Relaxed structures from a DFT study of these cases:
- Ta in place of one Ni atom 0.7 Å below the Si-terminated NiSi2(111) surface
- Ta in place of one Ni atom 3.8 Å below the Si-terminated NiSi2(111) surface

They can include metastable forms, forms that only their symmetry keeps from distorting, and reference structures, such as a clean host or a free molecule. Many lattices were held, and may come from another functional. Learned potentials proposed many of the starting structures, and made any amorphous part.

A slab (15 Ni, 32 Si and 1 Ta atoms), relaxed in rev-vdW-DF2 with the first 16 atoms held:
48
Lattice="7.6835 0 0 -3.8417 6.6541 0 0 0 24.5" pbc="T T F"
Si 0 2.218 5.5
Si 3.842 2.218 5.5
Si -1.921 5.545 5.5
Si 1.921 5.545 5.5
Ni 1.921 1.109 6.284
Ni 5.763 1.109 6.284
Ni 0 4.436 6.284
Ni 3.842 4.436 6.284
Si 0 0 7.068
Si 3.842 0 7.068
Si -1.921 3.327 7.068
Si 1.921 3.327 7.068
Si 1.921 1.109 8.637
Si 5.763 1.109 8.637
Si 0 4.436 8.637
Si 3.842 4.436 8.637
Ni 0 0 9.398
Ni 3.83 0 9.429
Ni -1.915 3.317 9.428
Ni 1.926 3.337 9.429
Si 0.015 2.21 10.229
Si 3.842 2.218 10.239
Si -1.935 5.536 10.229
Si 1.92 5.562 10.229
Si 0 0 11.755
Si -1.894 3.312 11.798
Si 1.921 3.357 11.798
Si -0.026 6.638 11.798
Ni 0.049 2.202 12.563
Ni 3.842 2.218 12.576
Ni -1.959 5.511 12.563
Ni 1.91 5.595 12.563
Si 1.966 1.046 13.364
Si 5.795 1.179 13.364
Si 3.764 4.428 13.364
Si 0 4.436 13.454
Si 0.282 2.127 14.925
Si -2.141 5.347 14.925
Si 1.859 5.835 14.925
Si 3.841 2.218 14.964
Ni 2.126 0.801 15.699
Ni 5.926 1.442 15.699
Ni 3.471 4.412 15.699
Ta 0 4.436 16.043
Si 0 0 16.431
Si 4.188 0.24 16.638
Si 1.955 2.906 16.638
Si 5.38 3.508 16.638

A slab (15 Ni, 32 Si and 1 Ta atoms), relaxed in rev-vdW-DF2 with the first 16 atoms held:
48
Lattice="7.6835 0 0 -3.8417 6.6541 0 0 0 24.5" pbc="T T F"
Si 0 2.218 5.5
Si 3.842 2.218 5.5
Si -1.921 5.545 5.5
Si 1.921 5.545 5.5
Ni 1.921 1.109 6.284
Ni 5.763 1.109 6.284
Ni 0 4.436 6.284
Ni 3.842 4.436 6.284
Si 0 0 7.068
Si 3.842 0 7.068
Si -1.921 3.327 7.068
Si 1.921 3.327 7.068
Si 1.921 1.109 8.637
Si 5.763 1.109 8.637
Si 0 4.436 8.637
Si 3.842 4.436 8.637
Ni 3.861 0.03 9.417
Ni 7.65 0.001 9.38
Ni 5.775 3.296 9.417
Ni 1.921 3.325 9.452
Si -1.931 5.554 10.246
Si 0.041 2.161 10.254
Si 3.856 2.27 10.292
Si 1.876 5.541 10.255
Si -1.711 3.226 11.749
Si 3.701 6.487 11.725
Si 3.8 0.272 11.813
Si 1.953 3.331 11.831
Ni 0.155 1.94 12.621
Ni 1.7 5.576 12.631
Ni 3.97 2.557 12.727
Ta -1.904 5.529 12.836
Si 5.741 1.15 13.401
Si 0.096 4.11 13.353
Si 2.107 1.268 13.649
Si 3.554 4.651 13.707
Si -0.195 2.29 15.068
Si 1.644 5.725 15.076
Si 3.599 2.456 15.189
Si -2.339 5.796 15.351
Ni -0.359 4.61 15.539
Ni 5.522 1.292 15.722
Ni 1.671 1.355 16
Ni 3.461 4.625 16.045
Si 3.623 0.165 16.524
Si 5.501 3.481 16.544
Si 1.502 3.573 16.602
Si 7.385 0.229 16.746

A slab (15 Ni, 32 Si and 1 Ta atoms), relaxed in rev-vdW-DF2 with the first 16 atoms held:
48
Lattice="7.6835 0 0 -3.8417 6.6541 0 0 0 24.5" pbc="T T F"
Si 0 2.218 5.5
Si 3.842 2.218 5.5
Si -1.921 5.545 5.5
Si 1.921 5.545 5.5
Ni 1.921 1.109 6.284
Ni 5.763 1.109 6.284
Ni 0 4.436 6.284
Ni 3.842 4.436 6.284
Si 0 0 7.068
Si 3.842 0 7.068
Si -1.921 3.327 7.068
Si 1.921 3.327 7.068
Si 1.921 1.109 8.637
Si 5.763 1.109 8.637
Si 0 4.436 8.637
Si 3.842 4.436 8.637
Ni 1.919 3.328 9.361
Ni -1.915 3.364 9.443
Ni -0.029 6.63 9.443
Ni -3.816 6.639 9.456
Si 3.853 2.212 10.143
Si -0.009 2.214 10.174
Si 1.92 5.555 10.174
Si -1.93 5.55 10.445
Si 1.914 3.331 11.637
Si -1.928 3.427 11.857
Si -3.788 6.623 11.879
Si -0.089 6.611 11.857
Ni 3.827 2.227 12.407
Ni 0.012 2.256 12.46
Ni 1.894 5.516 12.46
Si 5.762 1.11 13.152
Si 1.931 1.342 13.294
Si 3.646 4.311 13.293
Si 0.142 4.355 13.31
Ta -1.971 5.575 13.593
Si 3.93 2.168 14.792
Si 0.104 2.319 14.906
Si 1.887 5.408 14.905
Ni 5.91 1.026 15.416
Si -3.64 6.539 15.499
Ni 2.048 1.191 15.587
Ni 3.834 4.287 15.586
Ni -0.09 4.49 15.607
Si 3.972 0.072 16.203
Si 5.767 3.183 16.2
Si 1.898 3.342 16.463
Si -1.918 5.546 16.896
